Relaxed point defects in LiAlTe2 (I-42d)

Each is one defect in a periodic cell, named by the atoms that it adds and removes. Nearby atoms may have rearranged, and its site needn't be the most stable one. Unless it was free, the lattice is the bulk crystal's, which may come from another functional.

One Li vacancy (Al16Li15Te32, net moment 0.8 μB), relaxed in r2SCAN+rVV10:
63
Lattice="-12.7023 0 0 0 -12.7023 0 19.0535 19.0535 11.763" pbc="T T T"
Li -6.351 -12.702 -0.001
Al -9.537 -9.544 0.011
Li -6.351 -6.351 0
Li 0 -6.351 0.001
Al -3.165 -3.158 0.011
Te -1.643 -1.493 1.337
Te 1.643 1.493 1.337
Te -8.048 -7.956 1.484
Te -1.7 -7.933 1.475
Te 1.7 -4.769 1.475
Te -4.654 -4.746 1.484
Te -8.034 -1.607 1.468
Te -4.668 1.607 1.468
Al 3.171 -6.362 2.945
Al -3.171 -6.34 2.945
Li -0.011 -3.127 2.872
Al -3.154 0.003 2.883
Al 3.154 -0.003 2.883
Li 0.011 3.127 2.872
Li -6.352 -3.173 2.968
Li -6.351 3.173 2.968
Te 4.758 -4.883 4.421
Te -1.571 -4.848 4.399
Te -4.738 -1.463 4.401
Te 1.588 -1.482 4.391
Te -1.588 1.482 4.391
Te 4.738 1.463 4.401
Te 1.571 4.848 4.399
Te -4.758 4.883 4.421
Li 3.172 -3.171 5.876
Al 0 0 5.859
Al 6.351 0 5.882
Li -3.172 3.171 5.876
Li 3.18 3.179 5.887
Al 0 6.351 5.882
Al 6.351 6.351 5.904
Li 9.522 9.524 5.887
Te 1.468 1.593 7.342
Te 11.235 11.109 7.342
Te 7.814 1.613 7.362
Te 4.87 4.764 7.372
Te 11.199 4.78 7.364
Te 1.503 7.922 7.364
Te 7.833 7.939 7.372
Te 4.888 11.089 7.362
Al 12.691 3.18 8.818
Al 12.713 9.522 8.818
Li 3.178 12.703 8.795
Li 9.524 12.702 8.795
Al 6.349 3.197 8.88
Li 9.478 6.34 8.891
Li 3.224 6.363 8.891
Al 6.354 9.505 8.88
Te 14.284 4.652 10.288
Te 11.12 8.051 10.288
Te 7.958 11.019 10.295
Te 14.307 11.006 10.279
Te 4.744 14.385 10.295
Te 11.097 14.399 10.279
Te 7.844 4.708 10.426
Te 4.858 7.994 10.426
Al 15.895 9.517 11.752
Al 9.51 15.888 11.752
